Relaxed structures: I4/mmm VNi3(001) on P4mm BaTiO3(100)

5 cells of VNi3(001) on 4 of BaTiO3(100), with [2-10] along [010]; the film is strained by +3.7% and +2.1% in the plane and −3.0% along its normal. The learned potential PET-MAD placed the film on the substrate, for up to three pairs of terminations. DFT then relaxed up to 6 Å on each side of the interface, with the rest of the substrate held and the rest of the film rigid, and the same atoms of each slab alone.

The interface (20 Ba, 60 Ni, 60 O, 20 Ti and 20 V atoms), relaxed in r2SCAN+rVV10:
180
Lattice="7.9523 0 0 0 8.0758 0 0 0 46.08" pbc="T T F"
O 1.981 1.968 7.138
O 5.957 1.968 7.138
O 1.981 6.006 7.138
O 5.957 6.006 7.138
Ba 0.01 0.02 7.183
Ba 3.986 0.02 7.183
Ba 0.01 4.058 7.183
Ba 3.986 4.058 7.183
O 3.968 1.98 9.049
O 7.944 1.98 9.049
Ti 2.004 2.074 9.031
Ti 5.98 2.074 9.031
O 1.986 3.969 9.041
O 5.962 3.969 9.041
O 3.968 6.018 9.049
O 7.944 6.018 9.049
Ti 2.004 6.112 9.031
Ti 5.98 6.112 9.031
O 1.986 8.007 9.041
O 5.962 8.007 9.041
Ba 0.004 0.014 11.088
Ba 3.98 0.014 11.088
O 1.986 1.972 11.078
O 5.962 1.972 11.078
Ba 0.004 4.052 11.088
Ba 3.98 4.052 11.088
O 1.986 6.01 11.078
O 5.962 6.01 11.078
O 0 1.974 13.049
O 3.976 1.974 13.049
Ti 1.988 2.087 13.049
Ti 5.964 2.087 13.049
O 1.988 3.953 13.049
O 5.964 3.953 13.049
O 0 6.012 13.049
O 3.976 6.012 13.049
Ti 1.988 6.125 13.049
Ti 5.964 6.125 13.049
O 1.988 7.991 13.049
O 5.964 7.991 13.049
Ba 0 0.013 15.037
Ba 3.976 0.013 15.037
O 1.988 1.974 15.037
O 5.964 1.974 15.037
Ba 0 4.051 15.037
Ba 3.976 4.051 15.037
O 1.988 6.012 15.037
O 5.964 6.012 15.037
O 0 1.974 17.025
O 3.976 1.974 17.025
Ti 1.988 2.087 17.025
Ti 5.964 2.087 17.025
O 1.988 3.953 17.025
O 5.964 3.953 17.025
O 0 6.012 17.025
O 3.976 6.012 17.025
Ti 1.988 6.125 17.025
Ti 5.964 6.125 17.025
O 1.988 7.991 17.025
O 5.964 7.991 17.025
Ba 0 0.013 19.013
Ba 3.976 0.013 19.013
O 1.988 1.974 19.013
O 5.964 1.974 19.013
Ba 0 4.051 19.013
Ba 3.976 4.051 19.013
O 1.988 6.012 19.013
O 5.964 6.012 19.013
O 0.003 1.949 21.029
Ti 1.983 2.045 20.992
O 3.988 1.979 21.018
Ti 5.971 2.062 20.975
O 5.982 3.939 21.04
O 1.977 3.957 21
O 0.008 6.032 20.998
O 4.001 6.017 21.009
Ti 1.954 6.109 20.984
Ti 5.945 6.134 20.955
O 1.988 8.016 21.021
O 5.965 7.996 21.008
Ba 0.037 4.013 22.935
Ba 3.928 4.034 22.892
Ba 3.945 0.021 22.967
O 1.978 6.025 22.967
O 6.006 6.051 23.002
Ba 0.019 8.062 23.029
O 5.995 1.892 23.067
O 2.015 1.993 23.051
Ti 5.868 5.916 24.879
Ti 1.958 6.024 24.944
O 3.986 6.328 24.921
Ti 5.987 2.189 24.98
O 5.642 3.992 24.985
O 0.09 5.648 25.026
Ti 2.053 2.043 25.093
O 0.022 2.408 25.148
O 2.439 4.027 25.121
O 4.102 1.621 25.2
O 1.678 8.06 25.158
O 6.344 7.52 25.712
Ni 3.688 6.562 26.817
Ni 5.459 4.078 26.892
Ni 0.378 5.404 26.903
Ni 6.727 0.75 27.03
V 7.819 2.886 27.034
V 2.803 4.353 26.988
V 1.458 7.899 27.043
V 4.348 1.505 27.1
Ni 2.089 2.12 27.411
V 6.167 6.505 27.401
Ni 6.072 2.292 28.734
Ni 2.13 6.183 28.684
Ni 2.945 0.414 28.78
Ni 0.416 1.347 28.826
Ni 3.781 3.08 28.795
Ni 1.285 3.881 28.793
Ni 6.927 4.62 28.769
Ni 4.499 5.411 28.78
Ni 7.804 7.072 28.794
Ni 5.238 7.934 28.826
V 6.87 0.608 30.542
Ni 4.482 1.426 30.511
V 2.122 2.19 30.467
Ni 7.687 3.015 30.507
V 5.325 3.841 30.536
Ni 2.908 4.626 30.512
V 0.538 5.439 30.534
Ni 6.111 6.263 30.467
V 3.702 6.998 30.54
Ni 1.347 7.851 30.521
Ni 2.916 0.59 32.228
Ni 0.53 1.397 32.228
Ni 6.097 2.205 32.228
Ni 3.711 3.013 32.228
Ni 1.325 3.82 32.228
Ni 6.892 4.628 32.228
Ni 4.506 5.435 32.228
Ni 2.121 6.243 32.228
Ni 7.687 7.051 32.228
Ni 5.302 7.858 32.228
Ni 6.892 0.59 33.952
V 4.506 1.397 33.952
Ni 2.121 2.205 33.952
V 7.687 3.013 33.952
Ni 5.302 3.82 33.952
V 2.916 4.628 33.952
Ni 0.53 5.435 33.952
V 6.097 6.243 33.952
Ni 3.711 7.051 33.952
V 1.325 7.858 33.952
Ni 2.916 0.589 35.653
Ni 0.531 1.397 35.655
Ni 6.097 2.205 35.653
Ni 3.712 3.012 35.655
Ni 1.326 3.82 35.653
Ni 6.893 4.627 35.655
Ni 4.507 5.435 35.653
Ni 2.121 6.242 35.655
Ni 7.688 7.05 35.653
Ni 5.302 7.857 35.655
V 6.895 0.591 37.404
Ni 4.507 1.397 37.397
V 2.123 2.206 37.404
Ni 7.688 3.012 37.397
V 5.304 3.821 37.404
Ni 2.916 4.627 37.397
V 0.533 5.436 37.404
Ni 6.097 6.242 37.397
V 3.714 7.052 37.404
Ni 1.326 7.858 37.397
Ni 2.919 0.588 38.987
Ni 0.533 1.397 38.984
Ni 6.099 2.204 38.987
Ni 3.714 3.012 38.984
Ni 1.328 3.819 38.987
Ni 6.895 4.627 38.984
Ni 4.509 5.434 38.987
Ni 2.123 6.243 38.984
Ni 7.69 7.049 38.987
Ni 5.304 7.858 38.984

The strained slab of I4/mmm VNi3(001) alone (60 Ni and 20 V atoms), relaxed in r2SCAN+rVV10:
80
Lattice="7.9523 0 0 0 8.0758 0 0 0 25.6" pbc="T T F"
V 4.53 1.381 6.842
V 7.713 2.997 6.843
V 2.943 4.612 6.842
V 6.125 6.227 6.842
V 1.351 7.841 6.842
Ni 6.915 0.569 6.889
Ni 2.144 2.185 6.889
Ni 5.324 3.8 6.889
Ni 0.553 5.416 6.889
Ni 3.734 7.032 6.889
Ni 2.94 0.571 8.528
Ni 0.553 1.379 8.533
Ni 6.121 2.186 8.527
Ni 3.735 2.994 8.533
Ni 1.349 3.802 8.527
Ni 6.916 4.609 8.533
Ni 4.53 5.417 8.527
Ni 2.144 6.225 8.533
Ni 7.711 7.032 8.528
Ni 5.325 7.84 8.533
V 6.915 0.572 10.291
Ni 4.53 1.38 10.261
V 2.143 2.187 10.29
Ni 7.711 2.995 10.26
V 5.325 3.802 10.291
Ni 2.94 4.61 10.26
V 0.554 5.417 10.291
Ni 6.121 6.225 10.261
V 3.734 7.032 10.291
Ni 1.349 7.84 10.261
Ni 2.939 0.572 11.985
Ni 0.554 1.379 11.985
Ni 6.12 2.187 11.985
Ni 3.734 2.994 11.985
Ni 1.349 3.802 11.985
Ni 6.915 4.609 11.985
Ni 4.53 5.417 11.985
Ni 2.144 6.225 11.985
Ni 7.711 7.032 11.985
Ni 5.325 7.84 11.985
Ni 6.915 0.572 13.709
V 4.53 1.379 13.709
Ni 2.144 2.187 13.709
V 7.711 2.994 13.709
Ni 5.325 3.802 13.709
V 2.939 4.609 13.709
Ni 0.554 5.417 13.709
V 6.12 6.225 13.709
Ni 3.734 7.032 13.709
V 1.349 7.84 13.709
Ni 2.94 0.571 15.41
Ni 0.554 1.378 15.413
Ni 6.121 2.186 15.41
Ni 3.735 2.994 15.413
Ni 1.349 3.801 15.41
Ni 6.916 4.609 15.413
Ni 4.53 5.417 15.41
Ni 2.145 6.224 15.413
Ni 7.711 7.032 15.41
Ni 5.326 7.839 15.413
V 6.918 0.573 17.161
Ni 4.53 1.379 17.154
V 2.147 2.188 17.161
Ni 7.711 2.994 17.154
V 5.327 3.803 17.161
Ni 2.94 4.609 17.154
V 0.556 5.418 17.161
Ni 6.121 6.224 17.154
V 3.737 7.033 17.161
Ni 1.349 7.839 17.154
Ni 2.942 0.57 18.744
Ni 0.556 1.379 18.741
Ni 6.123 2.185 18.744
Ni 3.737 2.994 18.741
Ni 1.351 3.8 18.744
Ni 6.918 4.609 18.741
Ni 4.532 5.415 18.744
Ni 2.146 6.224 18.741
Ni 7.713 7.031 18.744
Ni 5.327 7.839 18.741

The interface (20 Ba, 60 Ni, 60 O, 20 Ti and 20 V atoms), relaxed in r2SCAN+rVV10:
180
Lattice="7.9523 0 0 0 8.0758 0 0 0 44.8" pbc="T T F"
O 1.981 1.968 6.517
O 5.957 1.968 6.517
O 1.981 6.006 6.517
O 5.957 6.006 6.517
Ba 0.01 0.02 6.563
Ba 3.986 0.02 6.563
Ba 0.01 4.058 6.563
Ba 3.986 4.058 6.563
O 3.968 1.98 8.428
O 7.944 1.98 8.428
Ti 2.004 2.074 8.41
Ti 5.98 2.074 8.41
O 1.986 3.969 8.42
O 5.962 3.969 8.42
O 3.968 6.018 8.428
O 7.944 6.018 8.428
Ti 2.004 6.112 8.41
Ti 5.98 6.112 8.41
O 1.986 8.007 8.42
O 5.962 8.007 8.42
Ba 0.004 0.014 10.468
Ba 3.98 0.014 10.468
O 1.986 1.972 10.457
O 5.962 1.972 10.457
Ba 0.004 4.052 10.468
Ba 3.98 4.052 10.468
O 1.986 6.01 10.457
O 5.962 6.01 10.457
O 0 1.974 12.428
O 3.976 1.974 12.428
Ti 1.988 2.087 12.428
Ti 5.964 2.087 12.428
O 1.988 3.953 12.428
O 5.964 3.953 12.428
O 0 6.012 12.428
O 3.976 6.012 12.428
Ti 1.988 6.125 12.428
Ti 5.964 6.125 12.428
O 1.988 7.991 12.428
O 5.964 7.991 12.428
Ba 0 0.013 14.416
Ba 3.976 0.013 14.416
O 1.988 1.974 14.416
O 5.964 1.974 14.416
Ba 0 4.051 14.416
Ba 3.976 4.051 14.416
O 1.988 6.012 14.416
O 5.964 6.012 14.416
O 0 1.974 16.404
O 3.976 1.974 16.404
Ti 1.988 2.087 16.404
Ti 5.964 2.087 16.404
O 1.988 3.953 16.404
O 5.964 3.953 16.404
O 0 6.012 16.404
O 3.976 6.012 16.404
Ti 1.988 6.125 16.404
Ti 5.964 6.125 16.404
O 1.988 7.991 16.404
O 5.964 7.991 16.404
Ba 0 0.013 18.392
Ba 3.976 0.013 18.392
O 1.988 1.974 18.392
O 5.964 1.974 18.392
Ba 0 4.051 18.392
Ba 3.976 4.051 18.392
O 1.988 6.012 18.392
O 5.964 6.012 18.392
O 0.016 1.964 20.384
O 3.994 1.985 20.38
Ti 1.965 2.09 20.383
Ti 5.94 2.09 20.355
O 1.983 3.949 20.381
O 5.983 3.948 20.379
O 0.016 6.023 20.379
O 3.996 6 20.382
Ti 1.962 6.126 20.37
Ti 5.941 6.129 20.381
O 2.007 7.988 20.378
O 5.96 7.988 20.382
Ba 0.009 0.004 22.374
O 1.998 1.979 22.383
O 5.964 1.978 22.358
Ba 3.974 4.046 22.375
Ba 7.948 4.039 22.388
O 1.989 6.016 22.356
O 5.975 6.016 22.383
Ba 3.966 8.068 22.383
Ti 5.952 2.041 24.268
Ti 1.986 6.051 24.311
O 3.997 1.725 24.393
Ti 1.993 2.028 24.377
O 7.941 2.215 24.382
O 5.723 3.939 24.389
O 2.207 3.997 24.375
O 0.008 5.796 24.39
Ti 5.975 6.113 24.37
O 3.977 6.23 24.376
O 1.777 8.005 24.384
O 6.209 8.032 24.375
Ni 6.68 0.261 26.264
Ni 4.286 1.252 26.281
Ni 7.659 2.693 26.276
Ni 5.254 3.7 26.28
Ni 2.651 4.29 26.255
Ni 0.302 5.343 26.26
Ni 3.693 6.677 26.257
Ni 1.337 7.743 26.264
Ni 1.997 1.971 26.726
Ni 5.973 6.002 26.726
V 5.971 1.971 27.95
Ni 1.994 6.01 27.932
V 2.838 0.248 28.04
Ni 0.29 1.082 28.001
Ni 3.697 2.861 28.004
V 1.157 3.692 28.04
Ni 6.84 4.277 28.004
V 4.274 5.149 28.039
V 7.665 6.871 28.038
Ni 5.109 7.735 28.001
Ni 1.995 1.97 29.691
Ni 5.972 6.009 29.689
Ni 6.743 0.351 29.771
Ni 4.377 1.19 29.763
Ni 7.568 2.751 29.765
Ni 5.201 3.592 29.772
Ni 2.775 4.393 29.768
Ni 0.404 5.219 29.765
Ni 3.588 6.8 29.767
Ni 1.216 7.626 29.766
Ni 2.791 0.356 31.464
V 0.405 1.163 31.464
Ni 5.972 1.971 31.464
V 3.586 2.779 31.464
Ni 1.2 3.586 31.464
V 6.767 4.394 31.464
Ni 4.381 5.202 31.464
V 1.996 6.009 31.464
Ni 7.562 6.817 31.464
V 5.177 7.624 31.464
Ni 6.767 0.356 33.188
Ni 4.381 1.163 33.188
Ni 1.996 1.971 33.188
Ni 7.562 2.779 33.188
Ni 5.177 3.586 33.188
Ni 2.791 4.394 33.188
Ni 0.405 5.202 33.188
Ni 5.972 6.009 33.188
Ni 3.586 6.817 33.188
Ni 1.2 7.624 33.188
V 2.789 0.356 34.882
Ni 0.408 1.165 34.906
V 5.97 1.971 34.882
Ni 3.588 2.78 34.906
V 1.199 3.587 34.882
Ni 6.769 4.396 34.906
V 4.38 5.202 34.882
Ni 1.998 6.011 34.906
V 7.561 6.817 34.882
Ni 5.179 7.626 34.906
Ni 6.769 0.355 36.638
Ni 4.383 1.163 36.634
Ni 1.998 1.97 36.638
Ni 7.564 2.779 36.634
Ni 5.179 3.585 36.638
Ni 2.792 4.394 36.634
Ni 0.407 5.2 36.638
Ni 5.973 6.009 36.634
Ni 3.588 6.816 36.638
Ni 1.202 7.624 36.634
Ni 2.793 0.356 38.292
V 0.409 1.164 38.317
Ni 5.974 1.971 38.292
V 3.59 2.78 38.317
Ni 1.203 3.587 38.292
V 6.771 4.395 38.317
Ni 4.384 5.202 38.292
V 1.999 6.01 38.317
Ni 7.565 6.817 38.292
V 5.18 7.625 38.317

The strained slab of I4/mmm VNi3(001) alone (60 Ni and 20 V atoms), relaxed in r2SCAN+rVV10:
80
Lattice="7.9523 0 0 0 8.0758 0 0 0 25.6" pbc="T T F"
Ni 6.77 0.356 6.846
Ni 4.384 1.163 6.85
Ni 1.999 1.971 6.846
Ni 7.565 2.779 6.85
Ni 5.18 3.586 6.846
Ni 2.794 4.394 6.849
Ni 0.408 5.201 6.846
Ni 5.975 6.009 6.849
Ni 3.589 6.816 6.846
Ni 1.203 7.624 6.849
Ni 0.408 1.163 8.416
Ni 3.589 2.779 8.416
Ni 6.77 4.394 8.416
Ni 1.998 6.009 8.416
Ni 5.179 7.624 8.416
V 2.794 0.356 8.45
V 5.975 1.971 8.451
V 1.203 3.586 8.45
V 4.384 5.201 8.45
V 7.565 6.817 8.45
Ni 6.77 0.356 10.184
Ni 4.384 1.163 10.181
Ni 1.998 1.971 10.184
Ni 7.565 2.779 10.181
Ni 5.179 3.586 10.184
Ni 2.793 4.394 10.181
Ni 0.408 5.202 10.184
Ni 5.974 6.009 10.181
Ni 3.589 6.817 10.184
Ni 1.203 7.624 10.181
Ni 2.793 0.356 11.891
V 0.408 1.164 11.891
Ni 5.974 1.971 11.891
V 3.588 2.779 11.891
Ni 1.203 3.586 11.891
V 6.769 4.394 11.891
Ni 4.384 5.202 11.891
V 1.998 6.009 11.891
Ni 7.565 6.817 11.891
V 5.179 7.624 11.891
Ni 6.769 0.356 13.615
Ni 4.384 1.164 13.615
Ni 1.998 1.971 13.615
Ni 7.565 2.779 13.615
Ni 5.179 3.586 13.615
Ni 2.793 4.394 13.615
Ni 0.408 5.202 13.615
Ni 5.974 6.009 13.615
Ni 3.588 6.817 13.615
Ni 1.203 7.624 13.615
V 2.792 0.356 15.309
Ni 0.41 1.165 15.333
V 5.973 1.972 15.309
Ni 3.591 2.78 15.333
V 1.201 3.587 15.309
Ni 6.772 4.396 15.333
V 4.382 5.202 15.309
Ni 2 6.011 15.333
V 7.563 6.817 15.309
Ni 5.181 7.626 15.333
Ni 6.771 0.355 17.065
Ni 4.385 1.163 17.061
Ni 2 1.97 17.065
Ni 7.566 2.779 17.061
Ni 5.181 3.585 17.065
Ni 2.795 4.394 17.061
Ni 0.41 5.2 17.065
Ni 5.976 6.009 17.061
Ni 3.59 6.816 17.065
Ni 1.204 7.624 17.061
Ni 2.796 0.356 18.719
V 0.411 1.165 18.744
Ni 5.977 1.972 18.719
V 3.592 2.78 18.744
Ni 1.205 3.587 18.719
V 6.773 4.395 18.744
Ni 4.386 5.202 18.719
V 2.002 6.01 18.744
Ni 7.567 6.817 18.719
V 5.183 7.625 18.744

The interface (20 Ba, 60 Ni, 60 O, 20 Ti and 20 V atoms), relaxed in r2SCAN+rVV10:
180
Lattice="7.9523 0 0 0 8.0758 0 0 0 46.08" pbc="T T F"
O 0.096 1.929 6.572
O 4.073 1.929 6.572
O 2.035 3.887 6.594
O 6.011 3.887 6.594
O 0.096 5.967 6.572
O 4.073 5.967 6.572
O 2.035 7.925 6.594
O 6.011 7.925 6.594
Ti 1.912 2.096 6.704
Ti 5.888 2.096 6.704
Ti 1.912 6.134 6.704
Ti 5.888 6.134 6.704
Ba 3.957 0.009 8.505
Ba 7.934 0.009 8.505
Ba 3.957 4.047 8.505
Ba 7.934 4.047 8.505
O 2.011 1.966 8.584
O 5.987 1.966 8.584
O 2.011 6.004 8.584
O 5.987 6.004 8.584
O 0.048 1.962 10.572
O 4.024 1.962 10.572
Ti 1.919 2.101 10.59
Ti 5.895 2.101 10.59
O 2.007 3.935 10.574
O 5.984 3.935 10.574
O 0.048 6 10.572
O 4.024 6 10.572
Ti 1.919 6.139 10.59
Ti 5.895 6.139 10.59
O 2.007 7.973 10.574
O 5.984 7.973 10.574
Ba 0 0.013 12.558
Ba 3.976 0.013 12.558
O 1.988 1.974 12.558
O 5.964 1.974 12.558
Ba 0 4.051 12.558
Ba 3.976 4.051 12.558
O 1.988 6.012 12.558
O 5.964 6.012 12.558
O 0 1.974 14.546
O 3.976 1.974 14.546
Ti 1.988 2.087 14.546
Ti 5.964 2.087 14.546
O 1.988 3.953 14.546
O 5.964 3.953 14.546
O 0 6.012 14.546
O 3.976 6.012 14.546
Ti 1.988 6.125 14.546
Ti 5.964 6.125 14.546
O 1.988 7.991 14.546
O 5.964 7.991 14.546
Ba 0 0.013 16.534
Ba 3.976 0.013 16.534
O 1.988 1.974 16.534
O 5.964 1.974 16.534
Ba 0 4.051 16.534
Ba 3.976 4.051 16.534
O 1.988 6.012 16.534
O 5.964 6.012 16.534
O 0 1.974 18.522
O 3.976 1.974 18.522
Ti 1.988 2.087 18.522
Ti 5.964 2.087 18.522
O 1.988 3.953 18.522
O 5.964 3.953 18.522
O 0 6.012 18.522
O 3.976 6.012 18.522
Ti 1.988 6.125 18.522
Ti 5.964 6.125 18.522
O 1.988 7.991 18.522
O 5.964 7.991 18.522
Ba 4.031 0.01 20.519
Ba 7.887 0.017 20.522
O 5.969 1.972 20.481
Ba 7.882 4.05 20.522
Ba 4.034 4.054 20.519
O 5.957 6.009 20.479
O 1.986 1.996 20.571
O 1.994 6.051 20.568
Ti 1.981 2.084 22.387
Ti 1.967 6.108 22.383
O 5.954 3.96 22.507
O 5.959 8.008 22.495
O 0.095 1.968 22.623
O 3.921 1.963 22.595
Ti 5.916 2.059 22.613
O 2 3.98 22.647
O 0.065 6.019 22.575
O 3.906 6.025 22.628
Ti 5.947 6.115 22.613
O 1.993 8.002 22.712
O 5.955 1.94 24.389
O 5.995 6.027 24.389
Ba 3.997 0.061 24.643
Ba 7.896 3.961 24.586
Ba 4.02 4.127 24.611
Ba 7.905 8.032 24.608
O 2.281 2.259 25.359
O 1.57 5.909 25.395
V 2.367 2.32 27.113
V 1.439 5.917 27.145
Ni 1.84 0.14 27.707
Ni 5.02 1.847 27.655
Ni 0.256 3.422 27.697
Ni 3.587 5.069 27.704
Ni 6.661 6.699 27.655
V 7.452 1.067 27.811
V 5.895 4.228 27.828
V 4.237 7.433 27.848
Ni 3.451 1.046 29.348
Ni 4.226 3.405 29.33
Ni 1.903 4.228 29.268
Ni 7.52 5.085 29.305
Ni 5.855 0.22 29.362
Ni 1.102 1.827 29.369
Ni 6.634 2.619 29.388
Ni 5.106 5.873 29.393
Ni 2.655 6.628 29.382
Ni 0.286 7.442 29.365
Ni 5.871 4.245 31.038
V 1.879 0.201 31.077
Ni 7.457 1.006 31.069
V 5.042 1.819 31.112
Ni 2.669 2.641 31.065
V 0.32 3.458 31.075
V 3.464 5.019 31.081
Ni 1.097 5.83 31.063
V 6.676 6.666 31.116
Ni 4.259 7.482 31.067
Ni 5.862 0.202 32.792
Ni 3.476 1.01 32.792
Ni 1.09 1.817 32.792
Ni 6.657 2.625 32.792
Ni 4.271 3.433 32.792
Ni 1.886 4.24 32.792
Ni 7.452 5.048 32.792
Ni 5.066 5.855 32.792
Ni 2.681 6.663 32.792
Ni 0.295 7.471 32.792
Ni 1.886 0.202 34.516
V 7.452 1.01 34.516
Ni 5.066 1.817 34.516
V 2.681 2.625 34.516
Ni 0.295 3.433 34.516
V 5.862 4.24 34.516
Ni 3.476 5.048 34.516
V 1.09 5.855 34.516
Ni 6.657 6.663 34.516
V 4.271 7.471 34.516
Ni 5.862 0.202 36.217
Ni 3.477 1.009 36.219
Ni 1.091 1.817 36.217
Ni 6.658 2.624 36.219
Ni 4.272 3.432 36.217
Ni 1.886 4.239 36.219
Ni 7.453 5.047 36.217
Ni 5.067 5.855 36.219
Ni 2.681 6.662 36.217
Ni 0.296 7.47 36.219
V 1.888 0.203 37.968
Ni 7.453 1.009 37.961
V 5.069 1.819 37.968
Ni 2.681 2.625 37.961
V 0.298 3.434 37.968
Ni 5.862 4.24 37.961
V 3.479 5.049 37.968
Ni 1.091 5.855 37.961
V 6.659 6.664 37.968
Ni 4.272 7.47 37.961
Ni 3.478 1.01 39.548
Ni 6.659 2.625 39.548
Ni 1.888 4.24 39.548
Ni 5.069 5.855 39.548
Ni 0.298 7.47 39.548
Ni 5.864 0.201 39.551
Ni 1.093 1.816 39.551
Ni 4.274 3.431 39.551
Ni 7.455 5.046 39.551
Ni 2.683 6.661 39.551
